Relaxed surfaces of ZrP2O6F2 (P-3m1)

Miller indices refer to the conventional cell with roughly a = 5.5 Å, c = 6.8 Å. A slab's termination, or an adsorbate's site, needn't be the most stable one. Unless it was free, the lattice is the bulk crystal's, which may come from another functional.

A (0001) slab (4 F, 12 O, 4 P and 2 Zr atoms), relaxed in RPBE:
22
Lattice="5.4408 0 0 -2.7204 4.7119 0 0 0 27.2461" pbc="T T F"
F 2.72 1.571 6.487
P 2.72 1.571 8.055
O 1.45 0.837 8.481
O 3.991 0.837 8.481
O 2.72 3.037 8.481
Zr 0 0 9.721
O 0 1.674 10.961
O -1.27 3.875 10.961
O 1.27 3.875 10.961
P 0 3.141 11.385
F 0 3.141 12.954
F 2.72 1.571 14.292
P 2.72 1.571 15.861
O 1.45 0.837 16.285
O 3.991 0.837 16.285
O 2.72 3.037 16.285
Zr 0 0 17.525
O 0 1.675 18.765
O -1.27 3.875 18.765
O 1.27 3.875 18.765
P 0 3.141 19.191
F 0 3.141 20.759

A (0001) slab with H added as an adsorbate (4 F, 1 H, 12 O, 4 P and 2 Zr atoms, net moment 0.8 μB), relaxed in RPBE with the first 16 atoms held:
23
Lattice="5.4408 0 0 -2.7204 4.7119 0 0 0 27.2461" pbc="T T F"
F 2.72 1.571 5.237
P 2.72 1.571 6.805
O 1.45 0.837 7.231
O 3.991 0.837 7.231
O 2.72 3.037 7.231
Zr 0 0 8.471
O 0 1.674 9.711
O -1.27 3.875 9.711
O 1.27 3.875 9.711
P 0 3.141 10.135
F 0 3.141 11.704
F 2.72 1.571 13.042
P 2.72 1.571 14.611
O 1.45 0.837 15.035
O 3.991 0.837 15.035
O 2.72 3.037 15.035
Zr 0.002 0.001 16.238
O 0.053 1.623 17.748
O 1.366 3.848 17.743
O -1.209 3.857 18.01
P 0.202 3.037 18.233
H -1.559 4.259 18.84
F 0.252 3.015 19.815

A (0001) slab with H added as an adsorbate (4 F, 1 H, 12 O, 4 P and 2 Zr atoms, net moment 1 μB), relaxed in RPBE with the first 16 atoms held:
23
Lattice="5.4408 0 0 -2.7204 4.7119 0 0 0 27.2461" pbc="T T F"
F 2.72 1.571 5.237
P 2.72 1.571 6.805
O 1.45 0.837 7.231
O 3.991 0.837 7.231
O 2.72 3.037 7.231
Zr 0 0 8.471
O 0 1.674 9.711
O -1.27 3.875 9.711
O 1.27 3.875 9.711
P 0 3.141 10.135
F 0 3.141 11.704
F 2.72 1.571 13.042
P 2.72 1.571 14.611
O 1.45 0.837 15.035
O 3.991 0.837 15.035
O 2.72 3.037 15.035
Zr 0 0 16.275
O 0.002 1.676 17.515
O -1.269 3.876 17.515
O 1.271 3.876 17.517
P 0.001 3.142 17.941
F 0 3.141 19.508
H 2.69 1.557 21.409
